Relaxed structures from a DFT study of N on O's site in amorphous InGaZnO4 (cooled at 3 K/ps)

They can include metastable forms and reference structures, such as a clean host or a free molecule. Learned potentials proposed many of the starting structures, and made any amorphous part.

A periodic cell (Ga24In24NO95Zn24, charge -1), relaxed in HSE06:
168
Lattice="12.7568 0 0 0 12.7568 0 0 0 12.7568" pbc="T T T"
Zn 2.51 10.66 0.113
O 12.394 8.251 0.153
O 4.938 3.946 0.337
O 2.508 8.637 0.429
Ga 8.566 9.036 0.43
O 4.815 10.368 0.363
O 9.862 10.457 0.411
O 10.104 0.934 0.463
O 5.182 7.367 0.525
O 1.647 5.417 0.632
O 9.525 7.451 0.65
O 5.154 0.759 0.733
Zn 12.531 4.738 0.918
Ga 4.233 8.767 1.098
Zn 5.244 5.628 1.23
In 11.87 10.093 1.173
O 11.743 3.045 1.336
Ga 8.383 4.319 1.29
In 6.227 11.695 1.286
Zn 5.754 2.538 1.416
Zn 12.051 0.968 1.471
O 2.591 2.38 1.468
In 1.148 7.399 1.502
O 7.09 5.506 1.8
O 2.455 11.767 1.767
Zn 8.939 1.262 1.963
O 7.614 2.709 1.984
Zn 2.534 4.29 2.037
O 7.709 9.681 1.95
O 12.171 6.183 2.205
O 11.435 11.917 2.269
O 7.898 12.432 2.397
In 3.574 0.759 2.486
O 9.651 4.79 2.582
O 0.559 9.254 2.602
In 9.367 10.948 2.644
In 10.217 6.883 2.664
O 10.636 9.179 2.795
O 4.155 5.252 2.89
O 3.826 8.985 2.927
O 5.066 12.067 3.049
O 4.936 2.32 3.191
In 11.063 3.323 3.301
O 2.049 6.796 3.291
In 1.938 10.606 3.367
O 12.499 1.366 3.486
O 1.291 3.872 3.538
Ga 7.099 6.053 3.544
Ga 3.888 7.152 3.666
O 5.799 7.343 3.745
Zn 7.266 8.781 3.738
O 9.583 1.954 3.789
O 8.497 7.227 3.779
Zn 7.732 2.81 3.974
Ga 4.785 3.907 4.019
Zn 4.773 10.354 4.034
Ga 12.033 9.243 4.053
Zn 6.729 12.423 4.054
Ga 11.731 12.453 4.132
In 0.487 5.701 4.255
O 2.536 0.906 4.418
Ga 1.199 2.236 4.377
O 6.599 4.413 4.432
O 6.628 10.473 4.533
O 0.123 10.985 4.529
O 9.91 11.747 4.513
O 12.006 7.382 4.556
O 11.614 4.476 4.884
O 7.343 1.191 5.038
O 3.118 10.675 5.09
O 3.639 3.935 5.453
O 3.655 7.155 5.506
In 9.357 0.797 5.678
O 11.137 9.436 5.717
O 11.416 0.564 5.841
O 0.863 2.495 6.206
Zn 10.29 4.747 6.215
Ga 3.089 5.552 6.198
Ga 11.202 7.656 6.18
In 2.99 12.52 6.207
O 8.233 9.179 6.277
Zn 9.631 10.583 6.278
O 8.728 3.459 6.355
O 1.268 5.66 6.435
O 9.753 6.593 6.361
Zn 6.968 4.426 6.453
O 5.198 12.25 6.513
Zn 6.286 1.14 6.61
O 1.109 8.887 6.634
O 6.953 6.31 6.658
In 6.644 10.488 6.692
Zn 5.291 7.185 6.819
O 5.17 9.072 6.829
In 3.128 9.185 6.782
O 8.263 12.026 6.835
In 12.679 10.525 6.882
Ga 12.749 1.056 6.983
Ga 8.275 7.496 6.973
O 1.042 12.294 6.96
Zn 3.837 2.827 7.071
O 5.842 2.986 7.195
Zn 0.703 4.008 7.506
O 4.332 5.599 7.557
O 10.881 11.03 7.813
O 3.429 1.088 7.931
O 11.775 7.581 7.893
O 9.81 1.32 8.092
Ga 9.285 3.104 8.097
O 10.765 4.174 8.11
O 3.211 10.989 8.114
In 0.961 7.131 8.183
O 2.553 3.645 8.384
O 2.901 7.785 8.361
O 6.547 0.913 8.633
In 4.879 12.26 8.648
O 12.677 1.666 8.708
O 8.511 7.885 8.762
In 8.31 12.47 8.885
Ga 6.33 2.711 9.047
O 6.704 10.849 8.962
Ga 3.74 4.922 9.108
O 0.334 5.133 9.14
Zn 10.344 7.561 9.122
O 7.987 3.516 9.333
O 0.273 10.322 9.271
Ga 1.972 11.097 9.442
Ga 11.009 1.32 9.621
In 2.048 1.918 9.569
Ga 11.081 10.653 9.586
O 4.974 3.746 9.741
Zn 8.065 9.414 9.74
Ga 11.437 4.598 9.87
O 9.263 10.937 10.073
O 1.598 12.693 10.234
O 10.121 5.981 10.276
O 1.18 7.377 10.443
In 3.262 8.001 10.391
O 9.04 0.866 10.518
O 5.174 8.608 10.537
O 11.089 8.884 10.504
O 11.425 12.416 10.549
O 11.036 2.899 10.572
O 3.374 5.829 10.629
O 4.805 12.165 10.692
Zn 8.473 5.073 10.845
O 2.47 10 10.879
In 0.419 9.144 11.123
O 6.277 2.233 11.183
O 1.347 3.238 11.178
In 1.383 5.325 11.204
O 6.646 5.564 11.177
In 5.877 10.43 11.209
O 3.351 1.705 11.326
Zn 8.229 2.37 11.347
Ga 5.601 4.081 11.443
Ga 0.27 12.491 11.479
Zn 6.231 7.366 11.614
O 7.58 8.879 11.645
Ga 4.962 0.956 11.674
O 12.071 5.308 11.808
In 10.936 7.058 11.96
In 9.315 12.128 11.963
O 7.251 11.711 12.228
N 8.909 3.872 12.341
O 0.356 10.883 12.398
Ga 2.003 2.165 12.53
Zn 10.592 2.871 12.499
O 0.551 0.983 12.738
